Relaxed surfaces of LiZr15Hf4ScO39 (P1)

Miller indices refer to the conventional cell with roughly a = 7.4 Å, b = 7.4 Å, c = 14.4 Å, alpha = 100.9°, beta = 80.9°, gamma = 114.2°. A slab's termination, or an adsorbate's site, needn't be the most stable one. Unless it was free, the lattice is the bulk crystal's, which may come from another functional.

A (011) slab (8 Hf, 2 Li, 78 O, 2 Sc and 30 Zr atoms), relaxed in r2SCAN with the first 47 atoms held:
120
Lattice="7.3526 0 0 2.0308 16.6224 0 0 0 27.3745" pbc="T T F"
O 7.63 3.988 11.461
Zr 2.422 12.594 11.636
O 6.012 8.476 11.824
Zr 7.902 9.736 11.907
O 2.476 10.475 11.938
O 4.417 12.188 11.976
Zr 6.335 12.936 11.981
O 3.486 5.825 12.141
O 8.238 14.175 12.076
Zr 4.474 10.048 12.297
Li 6.252 2.694 12.35
O 4.579 1.971 12.497
O 5.344 14.781 12.516
Zr 5.424 6.626 12.8
O 1.732 2.448 12.935
O 6.388 10.881 12.918
Zr 3.531 3.789 13.059
O 5.479 4.485 13.051
O 7.422 6.298 13.172
Zr 2 7.011 13.159
O 3.88 8.222 13.271
O 8.528 16.533 13.27
Sc 7.53 4.269 13.526
O 8.37 8.847 13.711
O 2.186 12.654 13.668
Hf 1.051 0.737 13.915
O 2.067 4.958 14.104
O 6.661 13.254 14.107
Zr 8.572 14.489 14.212
O 3.137 15.234 14.214
O 3.043 0.321 14.263
Zr 4.961 1.045 14.335
O 6.859 2.308 14.303
O 4.151 10.592 14.463
Zr 5.128 14.818 14.565
O 5.154 6.673 14.838
O 3.978 2.889 14.869
Zr 6.06 11.418 15.086
O 7.055 15.652 15.226
O 2.295 7.299 15.303
Zr 4.207 8.514 15.426
O 6.115 9.276 15.425
O 8.059 11.006 15.434
Zr 2.633 11.736 15.472
O 4.524 12.996 15.548
O 7.085 4.615 15.671
Zr 8.121 8.875 15.749
O 4.242 12.696 7.552
O 5.206 9.113 7.868
O 8.098 13.14 7.961
O 2.251 9.769 8.279
Hf 6.019 13.485 8.255
Zr 4.211 10.686 8.427
O 6.203 11.533 8.633
Zr 2.751 14.067 8.648
O 4.6 15.068 8.582
O 7.256 6.966 8.769
Zr 8.214 11.199 8.932
O 0.755 3.173 9.07
O 8.982 15.625 9.053
O 3.775 7.258 9.305
Zr 1.714 7.785 9.33
O 5.221 3.814 9.465
O 2.656 12.122 9.523
O 1.877 5.669 9.6
Zr 5.685 8.123 9.573
Zr 7.278 4.823 9.672
O 7.561 9.379 9.819
O 2.809 1.072 9.941
Zr 3.845 5.273 10.1
O 6.046 13.813 10.172
O 4.584 9.915 10.251
Zr 4.614 1.917 10.446
Hf 4.916 15.693 10.62
O 5.681 6.14 10.662
O 3.1 14.413 10.715
O 6.829 16.438 10.684
O 6.68 1.51 10.837
Hf 1.283 2.207 10.76
O 3.15 3.469 10.961
O 7.852 11.747 10.958
Hf 8.828 15.988 11.033
O 1.637 7.907 11.327
O 1.101 0.913 15.956
O 8.922 13.543 16.036
Zr 1.523 5.558 16.228
O 2.692 9.702 16.413
Hf 7.4 2.505 16.549
O 7.421 7.075 16.656
O 4.84 15.33 16.722
O 5.61 1.641 16.754
Hf 3.664 2.473 16.776
O 1.909 3.611 16.847
Hf 5.605 5.886 16.775
O 5.976 11.569 17.122
O 4.367 7.482 17.185
Zr 6.764 16.266 17.226
O 4.518 4.316 17.352
O 3.011 12.096 17.551
O 8.784 15.792 17.624
O 7.89 9.37 17.811
Zr 4.901 13.362 17.794
Zr 3.36 16.526 17.804
Zr 8.847 13.686 18.019
O 6.814 14.217 18.021
O 3.308 0.922 18.097
O 1.753 5.959 18.212
O 0.545 1.672 18.293
Li 2.892 4.569 18.47
Zr 2.379 10.269 18.459
O 6.068 6.393 18.749
O 4.387 9.904 18.704
O 3.318 14.499 18.68
Zr 7.831 7.542 18.777
Zr 6.343 10.784 18.95
Sc 4.572 7.999 19.135
O 8.319 11.687 19.087
O 2.379 8.395 19.448
O 5.367 12.362 19.51
O 6.417 8.77 19.82

A (011) slab (8 Hf, 2 Li, 78 O, 2 Sc and 30 Zr atoms), relaxed in r2SCAN with the first 46 atoms held:
120
Lattice="7.3526 0 0 2.0308 16.6224 0 0 0 27.3036" pbc="T T F"
Zr 2.37 10.207 11.608
O 6.031 6.029 11.743
O 3.335 14.462 11.726
Zr 7.831 7.371 11.866
O 2.426 8.066 11.859
O 4.369 9.879 11.98
Zr 6.3 10.592 11.966
O 3.444 3.492 12.078
O 8.18 11.803 12.079
Sc 4.477 7.85 12.333
O 5.317 12.428 12.519
O 6.486 16.235 12.475
Hf 5.351 4.318 12.723
O 1.577 0.213 12.915
O 6.367 8.539 12.912
Zr 3.488 1.447 13.02
O 5.406 2.192 13.022
O 7.342 3.902 13.071
Zr 1.908 4.627 13.142
O 3.806 5.889 13.111
O 8.451 14.173 13.27
Zr 7.397 1.776 13.373
O 2.101 10.254 13.645
O 0.924 6.47 13.676
Zr 3.007 14.999 13.894
O 1.971 2.611 14.033
O 6.595 10.88 14.111
Zr 8.507 12.096 14.234
O 3.062 12.857 14.232
O 5.006 14.587 14.242
Zr 6.933 15.317 14.28
O 8.824 16.577 14.356
O 4.032 8.196 14.479
Zr 5.067 12.456 14.557
O 5.071 4.364 14.746
O 3.922 0.543 14.826
Zr 5.932 9.018 14.982
O 6.984 13.277 15.2
O 2.254 5.002 15.259
Hf 4.115 6.187 15.272
O 6.042 6.929 15.336
Hf 2.573 9.374 15.449
O 7.973 8.672 15.495
O 4.44 10.608 15.495
O 7.069 2.321 15.556
Hf 8.057 6.537 15.708
O 4.177 10.351 7.552
O 5.11 6.731 7.879
O 8.068 10.749 7.928
O 2.176 7.372 8.25
Zr 5.961 11.157 8.23
Zr 4.171 8.311 8.462
O 6.136 9.184 8.626
Zr 2.706 11.685 8.638
O 4.535 12.732 8.579
O 7.093 4.537 8.785
Zr 8.152 8.839 8.895
O 0.705 0.839 8.987
O 8.909 13.238 9.041
Zr 1.573 5.422 9.2
O 1.88 3.345 9.31
O 5.243 1.649 9.47
Hf 7.205 2.506 9.546
O 2.599 9.729 9.501
O 3.661 5.074 9.555
Hf 5.63 5.776 9.614
O 7.47 7 9.746
O 4.879 15.427 9.878
Hf 3.789 2.997 10.084
O 6.027 11.496 10.161
O 4.52 7.54 10.294
Zr 6.692 16.238 10.494
Zr 4.884 13.384 10.642
O 3.05 12.006 10.679
O 6.792 14.104 10.74
O 8.703 15.763 10.667
Zr 3.288 16.544 10.671
O 3.152 1.178 10.93
O 7.781 9.377 10.919
Zr 8.787 13.63 11.024
Li 3.234 6.235 11.111
O 1.551 5.521 11.24
O 0.335 1.833 11.331
O 2.768 14.992 15.933
O 1.484 11.17 16.07
Zr 1.624 3.118 16.31
O 7.291 15.604 16.342
Zr 7.141 0.228 16.61
O 1.718 1.025 16.618
O 3.619 2.686 16.574
Zr 5.524 3.387 16.636
O 7.374 4.749 16.597
O 4.786 12.961 16.664
Zr 3.737 0.518 16.828
Li 7.514 9.943 16.918
O 4.389 5.312 17.073
O 5.874 9.165 17.056
Zr 6.66 13.784 17.241
O 5.541 1.348 17.41
O 2.984 9.672 17.495
Zr 3.247 14.256 17.739
O 7.822 6.989 17.759
Zr 4.77 10.988 17.752
O 6.733 11.734 17.852
O 8.586 13.492 17.884
O 5.25 15.246 17.878
Sc 1.522 11.484 18.124
O 1.459 3.489 18.278
Hf 2.248 7.923 18.333
O 2.386 15.944 18.286
O 4.25 7.553 18.622
O 3.336 12.223 18.627
O 5.843 4.034 18.673
Zr 7.692 5.072 18.654
Zr 6.22 8.396 18.911
O 8.152 9.341 18.852
Zr 4.403 5.595 19.012
O 2.321 5.986 19.312
O 5.26 9.975 19.466
O 6.211 6.388 19.747

A (010) slab (8 Hf, 2 Li, 78 O, 2 Sc and 30 Zr atoms), relaxed in r2SCAN with the first 54 atoms held:
120
Lattice="7.3526 0 0 -2.2687 14.2609 0 0 0 29.6802" pbc="T T F"
O 5.479 0.623 11.777
O 4.59 12.385 12.041
Sc 0.178 0.233 12.124
O 6.012 4.768 12.27
Zr 5.424 2.681 12.414
O 0.07 2.231 12.622
O 0.501 8.133 12.834
O 1.709 12.688 12.794
O 2.067 0.629 12.932
Zr 2 2.888 12.898
Zr 0.549 5.887 12.856
O -1.498 10.33 12.92
O 2.476 6.55 13.183
Zr 4.474 6.014 13.338
O 3.88 3.951 13.491
O 3.039 10.706 13.647
Zr 2.422 8.61 13.764
O 4.417 8.102 13.911
O 1.018 4.344 14.146
Hf 4.9 11.783 14.139
O -0.964 6.525 14.244
Zr -1.018 8.784 14.218
O 4.817 13.942 14.226
O 5.154 1.9 14.296
O -0.526 12.436 14.497
Hf 1.489 11.927 14.678
O 0.886 9.878 14.807
Zr 1.632 0.229 15.018
O 2.295 2.284 14.976
O 1.405 13.966 15.348
O 4.151 5.636 15.539
O 5.344 10.255 15.454
Hf 5.626 0.365 15.589
Zr 4.207 3.346 15.58
O 2.186 7.843 15.646
O 6.115 4.043 15.887
Zr 0.768 3.545 16.021
O 0.141 1.475 16.131
O -0.692 8.214 16.292
Zr 6.06 6.139 16.443
O 0.707 5.622 16.595
O 4.577 1.751 16.847
O 2.684 4.036 16.941
Zr 2.633 6.274 16.926
Zr 1.22 9.301 16.887
O 1.175 11.551 16.853
O -0.743 13.748 16.979
Li 3.198 0.208 17.137
O 3.137 9.981 17.19
Zr 5.128 9.459 17.343
O 4.524 7.395 17.505
O 3.762 14.007 17.573
Hf 3.082 12.046 17.777
O 5.073 11.525 17.927
O 0.726 1.356 7.518
O 0.712 13.343 7.521
O 5.158 1.665 8.222
O 4.393 13.292 8.159
Zr 2.406 13.893 8.346
Hf -1.005 13.981 8.496
Zr -0.058 2.481 8.892
O -0.095 4.721 8.904
O 5.168 6.973 8.935
O 1.911 3.26 9.045
Zr 3.81 2.643 9.453
O 3.159 0.62 9.567
O 3.777 4.765 9.645
O 2.294 7.435 9.577
Zr 1.736 5.259 9.736
Li 4.336 12.481 9.773
O 0.446 0.977 10.121
Zr 5.698 5.421 10.107
Zr 4.307 8.258 10.103
O 4.255 10.533 10.177
O -0.898 12.735 10.194
O 2.426 12.831 10.172
O 5.688 3.157 10.286
O -1.022 9.037 10.283
O 0.223 6.467 10.831
Zr 0.899 8.451 10.751
O 0.845 10.57 11.02
Hf -1.213 10.962 11.035
O 3.496 2.248 11.513
O 4.739 6.867 11.472
Zr 1.391 14.242 11.506
O 1.61 4.464 11.583
O 2.759 9.015 11.64
Zr 2.752 11.205 11.551
O 0.47 3.182 18.12
O 1.588 7.717 18.195
Zr 0.442 0.964 18.272
O 5.815 5.31 18.298
O -0.284 9.937 18.291
Zr -0.345 12.201 18.308
O 2.399 1.567 18.66
Sc 4.555 1.204 18.896
O 2.973 5.704 18.936
O 1.578 13.332 18.856
Zr 2.35 3.67 19.019
O 4.257 3.142 19.479
O 4.825 9.012 19.489
O -1.394 13.61 19.532
O 6.386 1.72 19.584
O 2.727 11.089 19.594
Zr 6.284 3.897 19.661
Zr 4.845 6.714 19.676
Zr 1.435 6.898 20.036
O -0.595 7.424 20.101
O 0.924 4.744 20.189
O -0.064 11.587 20.347
Zr -0.662 9.542 20.362
O 5.397 5.203 20.837
O 1.256 8.911 20.771
O 3.272 7.442 20.898
Zr 3.263 9.609 20.924
Hf 1.962 12.41 21.011
Hf -1.801 12.558 21.185
O 3.686 13.296 21.269
O 5.245 10.489 21.553
O 2.423 10.93 22.154

A (100) slab (8 Hf, 2 Li, 78 O, 2 Sc and 30 Zr atoms), relaxed in r2SCAN with the first 44 atoms held:
120
Lattice="7.4459 0 0 -2.7307 14.1796 0 0 0 28.3188" pbc="T T F"
O 3.964 8.531 11.741
O 1.571 1.435 11.833
O 2.808 4.088 11.798
O 0.836 12.095 11.893
Zr -0.878 13.385 12.086
Zr 3.583 2.154 12.199
Zr 2.531 13.185 12.286
Zr 7.044 1.939 12.509
O 5.304 3.215 12.764
O 2.186 6.767 12.832
O 3.337 11.241 12.756
O 4.6 13.92 12.785
O 3.533 0.184 13.081
O 5.822 7.201 13.132
O 0.385 3.726 13.196
O -0.353 9.88 13.159
Zr 6.127 5.034 13.393
Hf 2.081 4.783 13.626
Zr 0.454 7.955 13.635
Zr 3.855 7.723 13.867
O 2.154 9.016 14.049
O 2.978 2.892 14.107
O 4.127 5.505 14.139
O -0.979 12.598 14.18
Li 4.853 2.671 14.449
O 6.574 1.516 14.479
O 0.36 5.928 14.453
O 4.642 9.511 14.54
O 2.639 13.018 14.458
Zr 2.928 10.815 14.73
Zr -1.1 10.595 14.957
Zr 4.701 13.782 14.976
Zr 0.698 13.582 15.208
O 1.698 0.675 15.357
O -0.295 8.641 15.432
O 5.931 4.126 15.475
O 0.973 11.323 15.473
O 4.22 1.218 15.811
O 3.429 7.263 15.827
O 4.593 11.756 15.756
Hf 2.479 2.444 16.07
Hf 4.242 5.335 16.305
Sc 5.997 2.125 16.422
Hf 0.177 5.106 16.492
Li 2.074 2.653 7.213
O 0.078 9.694 7.267
O 2.008 12.108 7.59
O 2.241 0.954 7.75
O -1.741 12.431 7.785
Zr -1.406 10.479 8.263
Zr 0.245 13.411 8.311
Zr 1.771 10.131 8.377
O 4.783 0.246 8.533
Zr 3.667 12.968 8.532
O 1.58 3.624 8.725
O 2.336 8.226 8.679
O 3.932 10.686 8.733
O 7.162 0.694 8.939
O 5.28 3.864 8.987
O -0.959 6.56 9.145
O 0.162 11.255 9.278
Hf 5.514 1.875 9.521
Sc 1.434 1.613 9.617
Hf -0.236 4.778 9.63
Hf 3.175 4.475 9.881
O 3.522 2.354 10.111
O 1.535 5.748 10.068
O -1.598 9.386 10.077
O -0.421 13.881 10.112
O 3.99 6.312 10.325
O 3.308 12.552 10.445
O -0.282 2.776 10.48
O 2.003 9.921 10.514
Zr 2.281 7.608 10.573
Zr 5.754 7.309 10.817
Zr 4.053 10.505 10.979
Zr 0.052 10.311 11.254
O 5.359 1.015 11.426
O -0.947 5.386 11.409
O 0.341 8.114 11.425
O -1.684 11.604 11.378
O 5.939 6.389 16.619
O 6.668 0.214 16.794
O 0.59 3.021 16.783
O 2.788 9.976 16.913
O 4.065 3.42 17.145
O -1.022 10.387 17.138
O 0.257 13.135 17.147
O 0.992 6.878 17.196
Zr -0.748 8.183 17.332
Zr 2.689 7.994 17.617
Zr 1.01 11.203 17.758
Zr 4.468 10.911 18.021
O 2.379 1.616 18.091
O 3.453 5.98 18.113
O 4.762 8.589 18.062
O 2.763 12.203 18.232
O 6.029 2.037 18.481
O -0.245 4.669 18.462
O 0.885 9.101 18.508
O -2.219 12.722 18.533
Zr 3.574 14.051 18.74
Zr -0.44 13.747 18.959
Zr 4.039 2.51 19.061
Zr 0.621 2.705 19.095
O -0.903 7.254 19.339
O 0.279 11.948 19.427
O 4.253 0.488 19.541
O 0.539 0.711 19.71
O 2.366 3.637 19.72
O 2.822 7.812 19.84
O 4.325 10.291 19.902
O 4.731 4.26 20.025
Zr 3.064 5.611 20.03
Hf -0.901 5.16 20.243
Zr 4.966 8.427 20.201
Zr 0.692 8.064 20.345
O -0.161 3.451 20.767
O 1.018 6.125 20.8
O -0.8 8.861 21.303

A (10-1) slab (8 Hf, 2 Li, 78 O, 2 Sc and 30 Zr atoms), relaxed in r2SCAN with the first 48 atoms held:
120
Lattice="7.4459 0 0 1.7004 16.2151 0 0 0 28.1364" pbc="T T F"
Li 0.421 2.778 11.645
O 1.5 4.526 11.98
O 2.143 1.738 12.148
O 1.515 7.09 12.134
Zr 2.296 9.011 12.058
Hf 7.256 5.97 12.239
O 4.005 7.735 12.413
Zr 5.699 8.907 12.354
O 3.337 13.184 12.412
Hf 3.192 5.839 12.503
O 7.788 9.792 12.521
O 3.964 10.296 12.604
Hf 5.494 3.239 13.216
O 6.467 15.007 13.151
O 2.639 15.505 13.232
O 4.713 1.333 13.294
O 7.092 12.11 13.341
Zr 3.001 0.199 13.389
O 7.235 2.015 13.485
O 3.577 4.028 13.619
O 6.51 7.345 13.585
Zr 6.443 0.112 13.683
Sc 1.566 3.094 13.668
O 7.041 4.573 13.772
O 2.186 9.139 14.325
O 5.822 9.658 14.42
Zr 2.928 13.609 14.387
O 2.808 6.272 14.486
O 2.154 11.689 14.507
Zr 7.9 10.552 14.568
Zr 6.346 13.502 14.685
O 2.312 1.537 14.795
O 4.642 12.342 14.751
Zr 3.855 10.436 14.875
O 8.419 14.378 14.855
O 4.593 14.889 14.934
O 5.357 3.322 15.449
O 1.571 3.869 15.612
Zr 3.583 4.675 15.648
Zr 6.127 7.79 15.551
O 6.026 0.483 15.66
O 5.304 5.874 15.726
O 7.83 6.518 15.91
Hf 2.081 7.657 15.866
O 7.151 11.917 15.922
Zr 7.044 4.606 16.02
O 4.127 8.527 16.036
O 7.806 9.042 16.147
O 2.706 8.648 7.532
O 5.177 5.819 8.512
O 5.834 2.836 8.639
O 1.457 6.103 8.555
O 5.217 8.293 8.598
O 7.655 8.819 8.635
Zr 3.406 7.202 8.685
Zr 1.991 10.002 8.826
Zr 5.955 10.155 8.835
O 4.014 10.889 8.923
Zr 6.848 6.976 9.049
O 7.658 11.302 9.015
O 0.932 0.134 9.657
O 4.595 0.342 9.707
O 3.338 3.163 9.735
Zr 6.503 1.398 9.76
O 0.898 2.611 9.848
Zr 1.69 4.511 9.849
Hf 5.11 4.246 9.899
O 3.22 13.418 9.857
O 2.681 8.498 10.076
Zr 2.567 1.258 10.223
O 7.111 5.169 10.244
O 3.377 5.668 10.361
O 5.862 10.377 10.811
O 5.836 12.965 10.808
O 2.025 10.856 10.862
Zr 3.994 11.952 10.897
O 6.489 7.536 10.963
Zr 6.531 14.92 11.032
O 8.226 13.627 11.099
Zr 2.533 14.769 11.123
O 5.972 2.758 11.221
Zr 7.546 11.721 11.287
O 4.578 15.635 11.382
O 8.208 16.136 11.448
O 2.848 13.717 16.596
O 6.47 14.229 16.665
O 3.351 10.841 16.819
Zr 1.834 1.916 16.885
O 1.134 0.004 17.038
Zr 8.514 15.102 16.959
O 2.893 6.125 17.09
Zr 4.527 14.928 17.086
Zr 5.359 1.707 17.21
O 7.319 2.742 17.191
O 3.534 0.656 17.306
O 3.556 3.275 17.253
Li 4.726 6.411 17.5
O 5.957 7.881 17.815
Zr 6.741 12.364 17.865
O 6.913 5.16 18.043
O 6.118 0.211 18.229
Hf 7.665 9.099 18.219
Hf 4.208 9.438 18.19
O 5.981 10.444 18.192
Zr 2.704 12.181 18.198
O 4.767 13.278 18.332
O 8.385 10.993 18.378
O 8.385 13.501 18.37
O 1.801 2.418 18.991
Hf 2.391 6.743 19
O 5.402 2.779 19.144
Zr 3.534 3.663 19.222
O 4.326 5.513 19.174
Zr 7.458 3.627 19.266
O 3.528 10.88 19.379
O 3.777 8.019 19.525
O 1.843 4.863 19.621
Sc 6.239 6.357 19.573
O 8.004 7.63 19.578
O 6.746 4.842 20.631
